Relaxed structures: NiSb with Pd on 2 of 10 Ni sites and Sn on 1 of 10 Sb sites

The cell and atoms relaxed within their starting symmetry. The learned potential PET-MAD chose the sites of any additives.

The crystal (Ni8Pd2Sb9Sn), relaxed in r2SCAN:
20
Lattice="6.5619 -0.0011 -0.0241 -0.0011 6.8629 -0.0061 -0.5227 -3.4384 7.9111" pbc="T T T"
Sb 5.535 2.26 0.716
Sb 2.242 1.127 0.762
Ni 4.482 0.019 1.547
Ni 1.255 3.387 1.535
Sb 3.389 4.606 2.339
Sn 0.216 5.758 2.27
Ni 2.453 -0.003 3.109
Pd 5.695 3.444 3.128
Sb 1.49 2.315 3.903
Sb 4.57 1.101 3.961
Pd 0.356 0.008 4.758
Ni 3.61 3.419 4.79
Sb 2.649 -1.179 5.528
Sb 5.826 -2.311 5.594
Ni 1.539 3.4 6.32
Ni 4.794 0.012 6.355
Sb 3.777 2.272 7.133
Sb 0.485 1.172 7.208
Ni 6.026 -3.419 7.866
Ni 2.749 -0.023 7.89
